Relaxed surfaces of TiV2C3 (C2/m)

Miller indices refer to the conventional cell with roughly a = 5.2 Å, b = 8.9 Å, c = 5.2 Å, beta = 109.4°. A slab's termination, or an adsorbate's site, needn't be the most stable one. Unless it was free, the lattice is the bulk crystal's, which may come from another functional.

A (131) slab with N added as an adsorbate (24 C, 1 N, 8 Ti and 16 V atoms), relaxed in RPBE with the first 24 atoms held:
49
Lattice="6.6982 0 0 -2.6856 8.0322 0 0 0 21.1113" pbc="T T F"
C 6.65 0.018 6.057
C 4.044 1.353 6.088
C 1.325 2.717 6.099
C 5.357 3.983 6.086
C 2.635 5.345 6.122
C 0.036 6.671 6.081
Ti 2.008 0.682 6.172
Ti 4.674 6.015 6.175
V 6.011 2.016 6.292
V 3.328 3.352 6.296
V 0.676 4.681 6.291
V 2.001 7.356 6.275
C 1.98 0.669 8.24
C -0.654 1.997 8.227
C 3.31 3.358 8.235
C 0.686 4.695 8.198
C 4.671 6.047 8.241
C 1.996 7.342 8.194
Ti 3.993 1.33 8.289
V 1.338 2.611 8.292
Ti 5.342 4.037 8.297
V 2.713 5.38 8.298
V -0.088 6.742 8.3
V -2.657 8.028 8.289
V 1.964 0.682 10.309
V -0.606 1.976 10.3
V 3.287 3.349 10.337
Ti 0.673 4.668 10.295
V -2.028 6.069 10.317
Ti 2.012 7.359 10.32
C 0.011 0.009 10.358
C 4.014 1.359 10.402
C 1.333 2.661 10.38
C 5.326 4.011 10.405
C 2.692 5.352 10.379
C -0.045 6.711 10.381
V 4.03 1.343 12.317
V 5.282 3.991 12.314
V -0.071 6.78 12.314
Ti 6.656 0.01 12.43
C 3.433 3.311 12.448
V 2.755 5.413 12.366
C 5.974 2.029 12.533
Ti 1.35 2.621 12.477
C 4.661 6.004 12.517
C 1.956 7.346 12.539
C 2.033 0.644 12.551
C 0.575 4.746 12.909
N 1.498 4.389 13.72

A (131) slab with N added as an adsorbate (24 C, 1 N, 8 Ti and 16 V atoms), relaxed in RPBE with the first 24 atoms held:
49
Lattice="6.6982 0 0 -2.6856 8.0322 0 0 0 21.1113" pbc="T T F"
C 6.65 0.018 6.057
C 4.044 1.353 6.088
C 1.325 2.717 6.099
C 5.357 3.983 6.086
C 2.635 5.345 6.122
C 0.036 6.671 6.081
Ti 2.008 0.682 6.172
Ti 4.674 6.015 6.175
V 6.011 2.016 6.292
V 3.328 3.352 6.296
V 0.676 4.681 6.291
V 2.001 7.356 6.275
C 1.98 0.669 8.24
C -0.654 1.997 8.227
C 3.31 3.358 8.235
C 0.686 4.695 8.198
C 4.671 6.047 8.241
C 1.996 7.342 8.194
Ti 3.993 1.33 8.289
V 1.338 2.611 8.292
Ti 5.342 4.037 8.297
V 2.713 5.38 8.298
V -0.088 6.742 8.3
V -2.657 8.028 8.289
V 1.978 0.68 10.325
V -0.638 1.955 10.339
V 3.304 3.328 10.297
Ti 0.668 4.677 10.305
V 4.66 6.093 10.312
Ti 2.004 7.387 10.303
C 0.01 0.005 10.381
C 4 1.368 10.419
C 1.331 2.657 10.357
C 5.32 4.014 10.394
C 2.692 5.355 10.378
C -0.042 6.706 10.378
V 5.347 4.023 12.298
V 2.7 5.272 12.315
V -0.093 6.615 12.315
V 3.956 1.459 12.383
Ti 1.316 2.693 12.42
Ti 0.06 0.006 12.474
C -0.698 2.096 12.475
C 3.369 3.362 12.504
C 0.644 4.714 12.511
C 4.684 5.984 12.523
C 2.046 0.65 12.579
C 1.908 7.29 12.909
N 4.983 0.138 13.739

A (131) slab with N added as an adsorbate (24 C, 1 N, 8 Ti and 16 V atoms), relaxed in RPBE with the first 24 atoms held:
49
Lattice="6.6982 0 0 -2.6856 8.0322 0 0 0 21.1113" pbc="T T F"
C 6.65 0.018 6.057
C 4.044 1.353 6.088
C 1.325 2.717 6.099
C 5.357 3.983 6.086
C 2.635 5.345 6.122
C 0.036 6.671 6.081
Ti 2.008 0.682 6.172
Ti 4.674 6.015 6.175
V 6.011 2.016 6.292
V 3.328 3.352 6.296
V 0.676 4.681 6.291
V 2.001 7.356 6.275
C 1.98 0.669 8.24
C -0.654 1.997 8.227
C 3.31 3.358 8.235
C 0.686 4.695 8.198
C 4.671 6.047 8.241
C 1.996 7.342 8.194
Ti 3.993 1.33 8.289
V 1.338 2.611 8.292
Ti 5.342 4.037 8.297
V 2.713 5.38 8.298
V -0.088 6.742 8.3
V -2.657 8.028 8.289
V 1.973 0.684 10.236
V -0.603 1.942 10.327
V 3.278 3.303 10.306
Ti 0.665 4.666 10.294
V -2.025 6.136 10.328
Ti 1.991 7.39 10.344
C 0.022 0.011 10.401
C 3.983 1.36 10.424
C 1.328 2.649 10.388
C 5.306 4.01 10.392
C 2.706 5.351 10.366
C -0.038 6.708 10.403
V 5.281 4.016 12.285
V 2.729 5.343 12.301
V 0.04 6.525 12.345
V 4.038 1.414 12.373
C 5.919 2.061 12.503
Ti 1.284 2.759 12.466
C 3.362 3.389 12.5
C 0.649 4.714 12.504
C -1.996 6.01 12.535
Ti 3.91 8.006 12.521
C 1.963 7.336 12.559
C 2.32 0.878 13.413
N 1.269 0.87 14.038

A (131) slab (24 C, 8 Ti and 16 V atoms), relaxed in RPBE with the first 24 atoms held:
48
Lattice="6.6982 0 0 -2.6856 8.0322 0 0 0 21.1113" pbc="T T F"
C 6.65 0.018 6.057
C 4.044 1.353 6.088
C 1.325 2.717 6.099
C 5.357 3.983 6.086
C 2.635 5.345 6.122
C 0.036 6.671 6.081
Ti 2.008 0.682 6.172
Ti 4.674 6.015 6.175
V 6.011 2.016 6.292
V 3.328 3.352 6.296
V 0.676 4.681 6.291
V 2.001 7.356 6.275
C 1.98 0.669 8.24
C -0.654 1.997 8.227
C 3.31 3.358 8.235
C 0.686 4.695 8.198
C 4.671 6.047 8.241
C 1.996 7.342 8.194
Ti 3.993 1.33 8.289
V 1.338 2.611 8.292
Ti 5.342 4.037 8.297
V 2.713 5.38 8.298
V -0.088 6.742 8.3
V -2.657 8.028 8.289
V 1.964 0.679 10.32
V -0.608 1.967 10.31
V 3.293 3.328 10.313
Ti 0.661 4.671 10.315
V -2.031 6.093 10.318
Ti 2.012 7.377 10.322
C 0.011 0.006 10.37
C 4.008 1.365 10.417
C 1.334 2.661 10.372
C 5.317 4.013 10.413
C 2.695 5.35 10.377
C -0.04 6.711 10.384
V 4.004 1.354 12.337
V 5.329 4.026 12.321
V 2.676 5.354 12.316
V -0.008 6.691 12.32
Ti 1.332 2.693 12.438
Ti 3.999 8.026 12.439
C 5.969 2.036 12.532
C 3.369 3.363 12.49
C 0.649 4.725 12.528
C 4.681 5.992 12.514
C 1.96 7.356 12.521
C 2.041 0.656 12.555

A (10-1) slab with N added as an adsorbate (24 C, 1 N, 8 Ti and 16 V atoms), relaxed in RPBE with the first 24 atoms held:
49
Lattice="5.9935 0 0 0 8.9774 0 0 0 21.097" pbc="T T F"
C 1.526 1.473 6.075
C 4.473 1.468 6.089
C 1.547 4.489 6.086
C 4.448 4.489 6.072
C 1.526 7.505 6.075
C 4.473 7.509 6.089
Ti 5.993 2.98 6.168
Ti 5.993 5.997 6.168
V 3.007 0 6.297
V 5.983 0 6.286
V 3 2.984 6.267
V 3 5.993 6.267
C 3.036 0 8.223
C 5.959 0 8.231
C 3.004 3.011 8.186
C 5.977 3.005 8.232
C 3.004 5.966 8.186
C 5.977 5.973 8.232
Ti 1.48 1.507 8.285
V 4.523 1.526 8.283
V 1.429 4.489 8.284
V 4.533 4.489 8.297
Ti 1.48 7.47 8.285
V 4.523 7.451 8.283
V 3.047 0.01 10.3
V 5.95 0.006 10.281
Ti 2.999 2.993 10.296
V 5.968 2.976 10.318
Ti 3.002 5.976 10.325
V 5.959 6.007 10.298
C 1.483 1.476 10.402
C 4.5 1.492 10.361
C 1.446 4.489 10.372
C 4.529 4.485 10.369
C 1.482 7.499 10.396
C 4.503 7.494 10.354
V 1.445 1.41 12.319
V 1.408 4.549 12.339
V 1.51 7.472 12.312
Ti 4.53 1.453 12.411
V 4.588 4.519 12.357
Ti 4.478 7.478 12.41
C 0.038 0.001 12.528
C 0.014 3.016 12.549
C 0.006 5.947 12.514
C 2.944 6.033 12.489
C 2.934 8.972 12.507
C 2.935 2.958 12.855
N 2.991 3.94 13.673

A (10-1) slab with N added as an adsorbate (24 C, 1 N, 8 Ti and 16 V atoms), relaxed in RPBE with the first 24 atoms held:
49
Lattice="5.9935 0 0 0 8.9774 0 0 0 21.097" pbc="T T F"
C 1.526 1.473 6.075
C 4.473 1.468 6.089
C 1.547 4.489 6.086
C 4.448 4.489 6.072
C 1.526 7.505 6.075
C 4.473 7.509 6.089
Ti 5.993 2.98 6.168
Ti 5.993 5.997 6.168
V 3.007 0 6.297
V 5.983 0 6.286
V 3 2.984 6.267
V 3 5.993 6.267
C 3.036 0 8.223
C 5.959 0 8.231
C 3.004 3.011 8.186
C 5.977 3.005 8.232
C 3.004 5.966 8.186
C 5.977 5.973 8.232
Ti 1.48 1.507 8.285
V 4.523 1.526 8.283
V 1.429 4.489 8.284
V 4.533 4.489 8.297
Ti 1.48 7.47 8.285
V 4.523 7.451 8.283
V 3.061 0 10.224
V 5.951 0 10.348
V 5.963 2.949 10.308
Ti 3.008 2.973 10.317
Ti 3.008 6.004 10.317
V 5.962 6.029 10.308
C 1.493 1.472 10.41
C 4.498 1.481 10.381
C 1.455 4.489 10.373
C 4.527 4.489 10.364
C 1.493 7.505 10.41
C 4.498 7.496 10.381
V 1.44 1.541 12.338
V 1.502 4.489 12.297
V 4.499 4.489 12.311
V 1.44 7.437 12.338
C 0.11 0 12.458
Ti 4.501 1.564 12.489
C 0.015 3.015 12.517
C 2.967 3.03 12.526
C 2.967 5.947 12.526
C 0.015 5.962 12.517
Ti 4.501 7.414 12.489
C 2.855 0 13.064
N 3.866 0 13.837

A (10-1) slab (24 C, 8 Ti and 16 V atoms), relaxed in RPBE with the first 24 atoms held:
48
Lattice="5.9935 0 0 0 8.9774 0 0 0 21.097" pbc="T T F"
C 1.526 1.473 6.075
C 4.473 1.468 6.089
C 1.547 4.489 6.086
C 4.448 4.489 6.072
C 1.526 7.505 6.075
C 4.473 7.509 6.089
Ti 5.993 2.98 6.168
Ti 5.993 5.997 6.168
V 3.007 0 6.297
V 5.983 0 6.286
V 3 2.984 6.267
V 3 5.993 6.267
C 3.036 0 8.223
C 5.959 0 8.231
C 3.004 3.011 8.186
C 5.977 3.005 8.232
C 3.004 5.966 8.186
C 5.977 5.973 8.232
Ti 1.48 1.507 8.285
V 4.523 1.526 8.283
V 1.429 4.489 8.284
V 4.533 4.489 8.297
Ti 1.48 7.47 8.285
V 4.523 7.451 8.283
V 3.052 0 10.311
V 5.948 0 10.3
Ti 3.004 2.981 10.312
V 5.959 2.961 10.315
Ti 3.004 5.997 10.312
V 5.959 6.016 10.315
C 1.482 1.477 10.411
C 4.503 1.484 10.365
C 1.449 4.489 10.375
C 4.521 4.489 10.367
C 1.482 7.5 10.411
C 4.503 7.494 10.365
V 1.486 1.505 12.332
V 1.478 4.489 12.301
V 4.496 4.489 12.312
V 1.486 7.473 12.332
Ti 4.486 1.508 12.429
Ti 4.486 7.469 12.429
C 0.038 0 12.525
C 2.938 0 12.515
C 0.013 3.02 12.51
C 2.961 3.016 12.523
C 0.013 5.958 12.51
C 2.961 5.961 12.523
